Relaxed surfaces of SiO2 (I-42d)

Miller indices refer to the conventional cell with roughly a = 5.0 Å, c = 7.3 Å. A slab's termination, or an adsorbate's site, needn't be the most stable one. Unless it was free, the lattice is the bulk crystal's, which may come from another functional.

A (100) slab (40 O and 20 Si atoms), relaxed in r2SCAN+rVV10 with the first 20 atoms held:
60
Lattice="7.2964 0 0 0 9.7269 0 0 0 25.8787" pbc="T T F"
O 0.912 3.648 11.049
O 0.912 8.511 11.049
O 6.384 0.541 11.723
O 2.736 1.89 11.723
O 6.384 5.405 11.723
O 2.736 6.754 11.723
O 4.56 3.648 12.398
O 4.56 8.511 12.398
Si 5.472 0 12.939
Si 3.648 2.432 12.939
Si 5.472 4.863 12.939
Si 3.648 7.295 12.939
O 4.56 1.216 13.481
O 4.56 6.079 13.481
O 2.736 2.973 14.155
O 6.384 4.322 14.155
O 2.736 7.837 14.155
O 6.384 9.186 14.155
O 0.912 1.216 14.83
O 0.912 6.079 14.83
O 4.343 0.701 7.458
O 4.343 5.564 7.458
O 4.844 3.051 8.216
O 4.844 7.915 8.214
Si 3.913 1.818 8.624
Si 5.01 4.584 8.626
Si 3.914 6.682 8.624
Si 5.009 9.448 8.625
O 2.632 2.67 9.145
O 6.535 4.501 9.139
O 2.632 7.534 9.145
O 6.534 9.364 9.139
O 4.269 0.675 9.782
O 4.27 5.539 9.782
O 0.884 1.219 10.033
O 0.885 6.082 10.033
Si 7.293 0.005 10.508
Si 1.8 2.407 10.522
Si 7.294 4.868 10.508
Si 1.801 7.27 10.522
Si 1.801 2.457 15.357
Si 7.294 4.859 15.37
Si 1.8 7.32 15.357
Si 7.293 9.722 15.371
O 0.885 3.645 15.845
O 0.884 8.508 15.845
O 4.27 4.188 16.096
O 4.269 9.052 16.097
O 6.534 0.363 16.74
O 2.632 2.193 16.734
O 6.535 5.226 16.74
O 2.632 7.057 16.734
Si 5.009 0.279 17.253
Si 3.914 3.045 17.255
Si 5.01 5.143 17.253
Si 3.913 7.909 17.255
O 4.844 1.812 17.665
O 4.844 6.676 17.663
O 4.343 4.163 18.42
O 4.343 9.026 18.421

A (100) slab (20 O and 10 Si atoms), relaxed in r2SCAN+rVV10 with the first 11 atoms held:
30
Lattice="4.8635 0 0 0 7.2964 0 0 0 25.2042" pbc="T T F"
Si 2.432 3.648 10.508
Si 0 5.472 10.508
O 3.648 4.56 11.049
O 1.89 2.736 11.723
O 0.541 6.384 11.723
O 3.648 0.912 12.398
Si 0 0 12.939
Si 2.432 1.824 12.939
O 1.216 0.912 13.481
O 2.973 2.736 14.155
O 4.322 6.384 14.155
O 1.856 2.832 6.905
O 0.576 6.288 6.905
O 3.648 0.912 7.555
Si 2.436 1.858 8.037
Si 4.859 7.262 8.037
O 1.216 0.912 8.576
O 2.972 2.699 9.333
O 4.323 6.421 9.333
O 1.216 4.56 10
O 1.216 4.56 14.863
Si 2.441 3.646 15.356
Si 4.855 5.475 15.356
O 3.648 4.56 15.932
O 1.884 2.711 16.584
O 0.547 6.41 16.584
O 3.648 0.912 17.346
Si 2.404 1.844 17.842
Si 0.027 7.277 17.842
O 1.216 0.912 18.52
